Relaxed structures from a DFT study of anatase TiO2 with 1 Sc for Ti and 1 Ta for Ti in 8 formula units; lowest arrangement found, stress-free

They can include metastable forms, forms that only their symmetry keeps from distorting, and reference structures, such as a clean host or a free molecule. Many lattices were held, and may come from another functional. Learned potentials proposed many of the starting structures, and made any amorphous part.

A crystal, started in the anatase structure (ScTaTi6O16), loosely relaxed in PBEsol with the lattice free:
{"group": "Cm", "cell": {"a": 7.62, "b": 7.61, "c": 9.729, "beta": 90.04}, "sites": [["O", "2a", 0.0008, 0, 0.7095], ["O", "2a", 0.0041, 0.5, 0.71], ["O", "2a", 0.0049, 0, 0.2733], ["O", "2a", 0.0064, 0.5, 0.2801], ["O", "2a", 0.2418, 0.5, 0.5464], ["O", "2a", 0.2537, 0, 0.9552], ["O", "2a", 0.2551, 0.5, 0.9544], ["O", "2a", 0.2622, 0, 0.5434], ["O", "4b", 0.0018, 0.2583, 0.4404], ["O", "4b", 0.0044, 0.252, 0.0352], ["O", "4b", 0.2526, 0.2522, 0.7911], ["O", "4b", 0.2547, 0.2507, 0.1989], ["Sc", "2a", 0.4997, 0.5, 0.4891], ["Ta", "2a", 0.2518, 0, 0.7476], ["Ti", "2a", 0.0055, 0.5, 0.4859], ["Ti", "2a", 0.2498, 0.5, 0.7452], ["Ti", "4b", 0.0047, 0.2488, 0.2423], ["Ti", "4b", 0.2555, 0.2545, 0.0015]]}

A crystal, started in the anatase structure (ScTaTi6O16), loosely relaxed in PBEsol with the lattice free:
{"group": "P2", "cell": {"a": 5.391, "b": 5.388, "c": 9.721, "beta": 90.26}, "sites": [["O", "2e", 0.0002, 0.7503, 0.7178], ["O", "2e", 0.0023, 0.2501, 0.794], ["O", "2e", 0.2523, 0.002, 0.041], ["O", "2e", 0.2528, 0.5045, 0.9593], ["O", "2e", 0.2595, 0.0082, 0.449], ["O", "2e", 0.2603, 0.4925, 0.5504], ["O", "2e", 0.4985, 0.75, 0.2039], ["O", "2e", 0.4989, 0.2505, 0.2867], ["Sc", "1b", 0, 0.7501, 0.5], ["Ta", "1a", 0, 0.2555, 0], ["Ti", "1c", 0.5, 0.7557, 0], ["Ti", "1d", 0.5, 0.25, 0.5], ["Ti", "2e", 0.2437, 0.9877, 0.2542], ["Ti", "2e", 0.264, 0.4955, 0.7454]]}

A crystal, started in the anatase structure (ScTaTi6O16), relaxed in PBEsol with the lattice free:
{"group": "P-42m", "cell": {"a": 5.383, "c": 9.73}, "sites": [["O", "2g", 0, 0, 0.2131], ["O", "2h", 0.5, 0.5, 0.2203], ["O", "4m", 0, 0.5, 0.2976], ["O", "4n", 0.244, 0.244, 0.0542], ["O", "4n", 0.2495, 0.2495, 0.4606], ["Sc", "1d", 0.5, 0.5, 0], ["Ta", "1a", 0, 0, 0], ["Ti", "2f", 0, 0.5, 0.5], ["Ti", "4n", 0.254, 0.254, 0.2589]]}

A crystal, started in the anatase structure (ScTaTi6O16), relaxed in r2SCAN+rVV10 with the lattice free:
{"group": "P-42m", "cell": {"a": 5.389, "c": 9.705}, "sites": [["O", "2g", 0, 0, 0.2136], ["O", "2h", 0.5, 0.5, 0.221], ["O", "4m", 0, 0.5, 0.297], ["O", "4n", 0.2438, 0.2438, 0.0536], ["O", "4n", 0.2495, 0.2495, 0.461], ["Sc", "1d", 0.5, 0.5, 0], ["Ta", "1a", 0, 0, 0], ["Ti", "2f", 0, 0.5, 0.5], ["Ti", "4n", 0.254, 0.254, 0.2587]]}

A crystal, started in the anatase structure (ScTaTi6O16), relaxed in LDA with the lattice free:
{"group": "P-42m", "cell": {"a": 5.342, "c": 9.645}, "sites": [["O", "2g", 0, 0, 0.2137], ["O", "2h", 0.5, 0.5, 0.2206], ["O", "4m", 0, 0.5, 0.2972], ["O", "4n", 0.2445, 0.2445, 0.0543], ["O", "4n", 0.2496, 0.2496, 0.4612], ["Sc", "1d", 0.5, 0.5, 0], ["Ta", "1a", 0, 0, 0], ["Ti", "2f", 0, 0.5, 0.5], ["Ti", "4n", 0.254, 0.254, 0.2591]]}
